Relaxed structures from a DFT study of these cases:
- cleavage on the (101) plane of MoSi2 (I4/mmm); C11b structure
- the (101) surface of MoSi2 (I4/mmm); C11b structure, cut between atomic planes 0.98 Å apart, with Si outermost on both sides

They can include metastable forms, forms that only their symmetry keeps from distorting, and reference structures, such as a clean host or a free molecule. Many lattices were held, and may come from another functional. Learned potentials proposed many of the starting structures, and made any amorphous part.

A slab (6 Mo and 12 Si atoms), relaxed in r2SCAN with the first 4 atoms held:
18
Lattice="3.202 0 0 1.601 4.2239 0 0 0 29.3" pbc="T T F"
Mo 3.202 3.641 13.17
Si 3.202 1.215 14.163
Si 1.601 3.056 15.14
Mo 1.601 0.63 16.133
Si 3.202 3.732 6.424
Mo 3.202 1.27 7.317
Si 1.601 3.035 8.216
Si 1.601 0.634 9.195
Mo 3.202 2.438 10.227
Si 3.202 0.015 11.192
Si 1.601 1.842 12.172
Si 3.202 2.429 17.131
Si 3.202 0.032 18.111
Mo 1.601 1.833 19.076
Si 3.202 3.637 20.108
Si 3.202 1.236 21.087
Mo 1.601 3.001 21.986
Si 1.601 0.539 22.879
